Relaxed structures: Fm-3m Ag(111) on I4/mcm Nb5Ge3(101)

8 cells of Ag(111) on 1 of Nb5Ge3(101), with [21-3] along [1-1-1]; the film is strained by +1.6% and −1.5% in the plane and +0.1% along its normal. The learned potential PET-MAD placed the film on the substrate, for up to three pairs of terminations. DFT then relaxed up to 6 Å on each side of the interface, with the rest of the substrate held and the rest of the film rigid, and the same atoms of each slab alone.

The interface (40 Ag, 18 Ge and 30 Nb atoms), relaxed in r2SCAN+rVV10:
88
Lattice="7.6284 0 0 0.8601 7.5797 0 0 0 38.4" pbc="T T F"
Nb 4.054 6.733 7.336
Ge 0.832 3.064 7.595
Ge 4.65 4.177 7.551
Nb 0.674 0.431 7.684
Nb 7.048 5.383 7.832
Ge 5.44 0.34 8.07
Nb 3.188 1.901 8.097
Nb 2.25 5.07 8.64
Nb 6.265 2.652 9.173
Ge 3.089 7.38 9.784
Nb 5.266 5.779 9.851
Nb 8.092 7.26 9.974
Ge 3.882 3.507 10.067
Nb 1.398 2.315 10.248
Ge 7.641 4.604 10.482
Nb 4.423 0.957 10.803
Nb 2.431 5.215 11.572
Ge 6.808 1.533 11.942
Nb 5.458 3.84 12.216
Ge 3.01 2.688 12.343
Nb 7.255 6.478 12.343
Nb 1.59 0.386 12.47
Ge 4.586 6.348 12.73
Nb 0.563 3.53 13.14
Nb 4.598 1.079 13.834
Ge 1.435 5.84 14.243
Nb 3.571 4.222 14.503
Ge 2.15 1.92 14.63
Nb 6.394 5.71 14.63
Nb 7.329 0.776 14.769
Ge 5.972 3.078 15.038
Nb 3.58 6.981 15.416
Nb 0.743 3.672 16.134
Ge 5.973 7.561 16.519
Nb 3.755 2.297 16.761
Ge 1.308 1.129 16.924
Nb 5.541 4.916 16.99
Nb 0.759 6.462 17.045
Ge 2.92 4.831 17.195
Nb 6.531 1.944 17.744
Nb 3.754 7.132 18.383
Ge 7.288 4.18 18.833
Nb 1.93 2.677 18.973
Nb 6.6 6.717 19.215
Nb 4.486 4.244 19.34
Ge 0.458 0.422 19.423
Ge 4.389 1.552 19.421
Nb 1.796 5.426 19.59
Ag 6.712 2.036 21.177
Ag 1.906 0.963 21.616
Ag 6.243 4.815 21.619
Ag 4.662 0.063 21.738
Ag 3.529 5.735 21.731
Ag 3.976 2.904 21.762
Ag 1.305 3.764 21.804
Ag 8.25 6.728 21.83
Ag 5.73 3.154 23.949
Ag 0.791 2.18 24.022
Ag 2.341 6.95 24.045
Ag 6.293 0.367 24.059
Ag 3.538 1.277 24.055
Ag 2.957 4.123 24.1
Ag 7.829 5.063 24.07
Ag 5.104 6.001 24.07
Ag 0.37 0.593 26.377
Ag 5.246 1.541 26.377
Ag 2.493 2.488 26.377
Ag 7.368 3.436 26.377
Ag 4.615 4.383 26.377
Ag 1.861 5.331 26.377
Ag 6.737 6.278 26.377
Ag 3.984 7.226 26.377
Ag 2.017 0.886 28.718
Ag 6.892 1.833 28.718
Ag 4.139 2.781 28.718
Ag 1.386 3.728 28.718
Ag 6.261 4.676 28.718
Ag 3.508 5.623 28.718
Ag 0.755 6.571 28.718
Ag 5.63 7.518 28.718
Ag 6.412 0.234 31.079
Ag 3.659 1.182 31.079
Ag 0.905 2.129 31.079
Ag 5.781 3.077 31.079
Ag 3.027 4.024 31.079
Ag 7.903 4.972 31.079
Ag 5.15 5.919 31.079
Ag 2.397 6.866 31.079

The slab of I4/mcm Nb5Ge3(101) alone (18 Ge and 30 Nb atoms), relaxed in r2SCAN+rVV10:
48
Lattice="7.6284 0 0 0.8601 7.5797 0 0 0 25.6" pbc="T T F"
Nb 4.054 6.733 6.656
Ge 0.832 3.064 6.916
Ge 4.65 4.177 6.872
Nb 0.674 0.431 7.005
Nb 7.048 5.383 7.152
Ge 5.44 0.34 7.391
Nb 3.188 1.901 7.418
Nb 2.25 5.07 7.96
Nb 6.265 2.652 8.494
Ge 3.089 7.38 9.104
Nb 5.266 5.779 9.172
Nb 8.092 7.26 9.295
Ge 3.882 3.507 9.388
Nb 1.398 2.315 9.568
Ge 7.641 4.604 9.803
Nb 4.423 0.957 10.124
Nb 2.431 5.215 10.893
Ge 6.808 1.533 11.263
Nb 5.458 3.84 11.537
Ge 3.01 2.688 11.664
Nb 7.255 6.478 11.664
Nb 1.59 0.386 11.791
Ge 4.586 6.348 12.051
Nb 0.563 3.53 12.46
Nb 4.598 1.079 13.155
Ge 1.435 5.84 13.564
Nb 3.571 4.222 13.824
Ge 2.15 1.92 13.951
Nb 6.394 5.71 13.951
Nb 7.333 0.779 14.083
Ge 5.975 3.085 14.379
Nb 3.598 6.98 14.733
Nb 0.759 3.648 15.469
Ge 6.006 7.572 15.834
Nb 3.757 2.295 16.058
Ge 1.287 1.1 16.254
Nb 5.579 4.922 16.352
Nb 0.773 6.435 16.424
Ge 2.941 4.827 16.511
Nb 6.537 1.946 17.14
Nb 3.765 7.128 17.679
Nb 2.006 2.681 18.205
Ge 7.363 4.232 18.222
Nb 6.63 6.79 18.473
Nb 4.465 4.197 18.63
Ge 4.357 1.552 18.738
Ge 0.494 0.447 18.815
Nb 1.943 5.457 18.966

The strained slab of Fm-3m Ag(111) alone (40 Ag atoms), relaxed in r2SCAN+rVV10:
40
Lattice="7.6284 0 0 0.8601 7.5797 0 0 0 23.04" pbc="T T F"
Ag 4.659 0.037 6.818
Ag 1.905 0.983 6.819
Ag 6.781 1.932 6.82
Ag 4.028 2.879 6.82
Ag 1.274 3.828 6.818
Ag 6.149 4.773 6.819
Ag 3.396 5.721 6.819
Ag 8.271 6.669 6.816
Ag 6.305 0.326 9.177
Ag 3.553 1.275 9.179
Ag 0.798 2.222 9.179
Ag 5.675 3.17 9.181
Ag 2.919 4.117 9.178
Ag 7.796 5.064 9.179
Ag 5.043 6.011 9.178
Ag 2.289 6.959 9.178
Ag 0.331 0.619 11.521
Ag 5.206 1.566 11.521
Ag 2.453 2.514 11.521
Ag 7.328 3.461 11.521
Ag 4.575 4.409 11.521
Ag 1.822 5.356 11.521
Ag 6.697 6.304 11.521
Ag 3.944 7.251 11.521
Ag 1.977 0.912 13.863
Ag 6.853 1.859 13.863
Ag 4.099 2.806 13.863
Ag 1.346 3.754 13.863
Ag 6.221 4.701 13.863
Ag 3.468 5.649 13.863
Ag 8.344 6.596 13.863
Ag 5.591 7.544 13.863
Ag 6.372 0.26 16.224
Ag 3.619 1.207 16.224
Ag 0.866 2.155 16.224
Ag 5.741 3.102 16.224
Ag 2.988 4.05 16.224
Ag 7.863 4.997 16.224
Ag 5.11 5.945 16.224
Ag 2.357 6.892 16.224

The interface (40 Ag, 18 Ge and 30 Nb atoms), relaxed in r2SCAN+rVV10:
88
Lattice="7.6284 0 0 0.8601 7.5797 0 0 0 38.4" pbc="T T F"
Ge 0.877 3.004 7.193
Ge 4.639 4.242 7.395
Nb 0.444 0.417 7.454
Nb 7.16 5.327 7.539
Nb 3.206 1.926 7.774
Ge 5.341 0.264 7.947
Nb 2.182 5.063 8.324
Nb 6.329 2.614 8.816
Ge 3.129 7.363 9.376
Nb 5.304 5.778 9.61
Nb 8.129 7.268 9.716
Ge 3.91 3.507 9.75
Nb 1.449 2.316 9.906
Ge 7.654 4.577 10.18
Nb 4.422 0.959 10.501
Nb 2.441 5.213 11.24
Ge 6.816 1.545 11.643
Nb 5.469 3.845 11.9
Ge 3.026 2.689 12.038
Nb 7.253 6.492 12.022
Nb 1.59 0.386 12.157
Ge 4.586 6.348 12.417
Nb 0.563 3.53 12.826
Nb 4.598 1.079 13.52
Ge 1.435 5.84 13.93
Nb 3.571 4.222 14.19
Ge 2.15 1.92 14.317
Nb 6.394 5.71 14.317
Nb 7.331 0.768 14.444
Ge 5.971 3.093 14.7
Nb 3.564 6.973 15.119
Nb 0.763 3.673 15.769
Ge 5.943 7.548 16.242
Nb 3.74 2.306 16.418
Ge 1.302 1.117 16.628
Nb 5.495 4.924 16.652
Nb 0.738 6.456 16.744
Ge 2.894 4.815 16.974
Nb 6.508 1.957 17.321
Nb 3.768 7.124 18.119
Ge 7.356 4.32 18.335
Nb 1.886 2.667 18.672
Nb 6.606 6.805 19.038
Nb 4.564 4.204 19.124
Ge 0.54 0.358 19.163
Ge 4.287 1.547 19.245
Nb 1.84 5.39 19.454
Nb 6.709 2.315 19.939
Ag 6.663 4.906 21.438
Ag 3.94 5.915 21.439
Ag 2.356 1.106 21.5
Ag 5.181 0.257 21.758
Ag 4.522 3.081 21.847
Ag 1.821 3.884 21.755
Ag 1.039 6.827 21.799
Ag 7.428 2.084 22.376
Ag 5.534 6.159 24.037
Ag 2.817 7.116 24.015
Ag 4.099 1.4 24.12
Ag 3.427 4.348 24.137
Ag 0.667 5.153 24.092
Ag 6.11 3.398 24.248
Ag 6.801 0.365 24.284
Ag 1.494 2.351 24.307
Ag 0.878 0.736 26.506
Ag 5.754 1.684 26.506
Ag 3.001 2.631 26.506
Ag 7.876 3.579 26.506
Ag 5.123 4.526 26.506
Ag 2.369 5.473 26.506
Ag 7.245 6.421 26.506
Ag 4.492 7.368 26.506
Ag 5.278 0.081 28.848
Ag 2.525 1.029 28.848
Ag 7.4 1.976 28.848
Ag 4.647 2.924 28.848
Ag 1.894 3.871 28.848
Ag 6.769 4.819 28.848
Ag 4.016 5.766 28.848
Ag 1.263 6.713 28.848
Ag 6.92 0.377 31.209
Ag 4.166 1.325 31.209
Ag 1.413 2.272 31.209
Ag 6.289 3.219 31.209
Ag 3.535 4.167 31.209
Ag 0.782 5.114 31.209
Ag 5.658 6.062 31.209
Ag 2.904 7.009 31.209

The slab of I4/mcm Nb5Ge3(101) alone (18 Ge and 30 Nb atoms), relaxed in r2SCAN+rVV10:
48
Lattice="7.6284 0 0 0.8601 7.5797 0 0 0 25.92" pbc="T T F"
Ge 0.877 3.004 6.541
Ge 4.639 4.242 6.743
Nb 0.444 0.417 6.802
Nb 7.16 5.327 6.887
Nb 3.206 1.926 7.122
Ge 5.341 0.264 7.295
Nb 2.182 5.063 7.672
Nb 6.329 2.614 8.164
Ge 3.129 7.363 8.724
Nb 5.304 5.778 8.958
Ge 3.91 3.507 9.098
Nb 8.129 7.268 9.064
Nb 1.449 2.316 9.254
Ge 7.654 4.577 9.528
Nb 4.422 0.959 9.849
Nb 2.441 5.213 10.588
Ge 6.816 1.545 10.992
Nb 5.469 3.845 11.248
Ge 3.026 2.689 11.386
Nb 7.253 6.492 11.37
Nb 1.59 0.386 11.505
Ge 4.586 6.348 11.765
Nb 0.563 3.53 12.174
Nb 4.598 1.079 12.868
Ge 1.435 5.84 13.278
Nb 3.571 4.222 13.538
Ge 2.15 1.92 13.665
Nb 6.394 5.71 13.665
Nb 7.331 0.768 13.792
Ge 5.976 3.085 14.06
Nb 3.578 6.968 14.447
Nb 0.762 3.672 15.144
Ge 5.977 7.563 15.557
Nb 3.744 2.293 15.774
Ge 1.284 1.112 15.966
Nb 5.555 4.927 16.017
Nb 0.762 6.452 16.179
Ge 2.921 4.815 16.261
Nb 6.516 1.96 16.785
Nb 3.745 7.128 17.417
Nb 1.916 2.685 17.944
Ge 7.366 4.34 17.883
Nb 6.564 6.893 18.23
Nb 4.525 4.182 18.33
Ge 0.543 0.381 18.64
Ge 4.237 1.547 18.64
Nb 2.012 5.4 18.787
Nb 6.629 2.284 19.363

The interface (40 Ag, 18 Ge and 30 Nb atoms), relaxed in r2SCAN+rVV10:
88
Lattice="7.6284 0 0 0.8601 7.5797 0 0 0 38.4" pbc="T T F"
Nb 6.143 2.37 7.078
Nb 4.055 6.797 7.74
Ge 4.607 4.26 7.823
Ge 0.91 3.072 7.87
Nb 0.635 0.473 8.148
Nb 7.085 5.298 8.258
Nb 3.274 1.92 8.514
Ge 5.484 0.276 8.572
Nb 2.271 5.077 9.068
Nb 6.289 2.666 9.67
Ge 3.114 7.385 10.216
Nb 5.274 5.745 10.308
Ge 3.887 3.501 10.505
Nb 8.115 7.254 10.473
Nb 1.42 2.322 10.664
Ge 7.681 4.617 10.933
Nb 4.432 0.94 11.275
Nb 2.449 5.221 12.023
Ge 6.825 1.535 12.405
Nb 5.458 3.84 12.665
Ge 3.01 2.688 12.792
Nb 7.255 6.478 12.792
Nb 1.59 0.386 12.919
Ge 4.586 6.348 13.179
Nb 0.563 3.53 13.589
Nb 4.598 1.079 14.283
Ge 1.435 5.84 14.692
Nb 3.567 4.214 14.94
Ge 2.129 1.912 15.084
Nb 6.386 5.711 15.103
Nb 7.321 0.764 15.225
Ge 5.971 3.077 15.474
Nb 3.579 6.971 15.89
Nb 0.736 3.672 16.582
Ge 5.131 0.025 16.959
Nb 3.735 2.303 17.199
Ge 1.282 1.131 17.396
Nb 5.544 4.922 17.425
Nb 8.353 6.425 17.532
Ge 2.895 4.835 17.681
Nb 6.523 2.014 18.228
Nb 3.746 7.11 18.812
Ge 7.411 4.333 19.276
Nb 1.931 2.761 19.384
Nb 6.492 6.832 19.629
Nb 4.585 4.197 19.674
Ge 0.464 0.287 19.798
Ge 4.333 1.577 19.816
Ag 6.454 2.088 21.576
Ag 3.099 5.837 21.638
Ag 0.942 4.027 21.844
Ag 1.612 1.147 21.963
Ag 3.638 3.059 22.043
Ag 5.893 4.965 22.017
Ag 4.295 0.124 22.05
Ag 7.991 6.84 22.098
Ag 0.461 2.391 24.216
Ag 5.385 3.299 24.245
Ag 5.987 0.504 24.306
Ag 3.223 1.438 24.338
Ag 2.587 4.301 24.278
Ag 7.508 5.217 24.333
Ag 4.722 6.14 24.318
Ag 2.03 7.106 24.295
Ag 7.665 0.748 26.623
Ag 4.912 1.695 26.623
Ag 2.159 2.643 26.623
Ag 7.034 3.59 26.623
Ag 4.281 4.537 26.623
Ag 1.528 5.485 26.623
Ag 6.403 6.432 26.623
Ag 3.65 7.38 26.623
Ag 4.436 0.093 28.965
Ag 1.683 1.04 28.965
Ag 6.558 1.988 28.965
Ag 3.805 2.935 28.965
Ag 1.052 3.883 28.965
Ag 5.927 4.83 28.965
Ag 3.174 5.778 28.965
Ag 8.049 6.725 28.965
Ag 6.078 0.389 31.326
Ag 3.325 1.336 31.326
Ag 0.572 2.284 31.326
Ag 5.447 3.231 31.326
Ag 2.694 4.178 31.326
Ag 7.569 5.126 31.326
Ag 4.816 6.073 31.326
Ag 2.063 7.021 31.326

The slab of I4/mcm Nb5Ge3(101) alone (18 Ge and 30 Nb atoms), relaxed in r2SCAN+rVV10:
48
Lattice="7.6284 0 0 0.8601 7.5797 0 0 0 25.92" pbc="T T F"
Nb 6.143 2.37 6.534
Nb 4.055 6.797 7.196
Ge 0.91 3.072 7.326
Ge 4.607 4.26 7.279
Nb 0.635 0.473 7.604
Nb 7.085 5.298 7.714
Ge 5.484 0.276 8.028
Nb 3.274 1.92 7.97
Nb 2.271 5.077 8.524
Nb 6.289 2.666 9.126
Ge 3.114 7.385 9.672
Nb 5.274 5.745 9.764
Nb 8.115 7.254 9.929
Ge 3.887 3.501 9.961
Nb 1.42 2.322 10.12
Ge 7.681 4.617 10.389
Nb 4.432 0.94 10.732
Nb 2.449 5.221 11.479
Ge 6.825 1.535 11.861
Nb 5.458 3.84 12.121
Ge 3.01 2.688 12.248
Nb 7.255 6.478 12.248
Nb 1.59 0.386 12.375
Ge 4.586 6.348 12.635
Nb 0.563 3.53 13.045
Nb 4.598 1.079 13.739
Ge 1.435 5.84 14.148
Nb 3.575 4.215 14.395
Ge 2.126 1.917 14.543
Nb 6.387 5.694 14.553
Nb 7.319 0.76 14.682
Ge 5.963 3.07 14.945
Nb 3.574 6.98 15.343
Nb 0.725 3.663 16.061
Ge 5.135 0.011 16.408
Nb 3.708 2.28 16.678
Ge 1.232 1.114 16.853
Nb 5.527 4.922 16.887
Nb 8.34 6.409 16.985
Ge 2.891 4.81 17.169
Nb 6.472 2.007 17.738
Nb 3.781 7.122 18.2
Ge 7.385 4.344 18.736
Nb 1.932 2.683 18.78
Nb 4.652 4.138 19.143
Nb 6.548 6.885 19.053
Ge 0.508 0.365 19.252
Ge 4.268 1.565 19.36
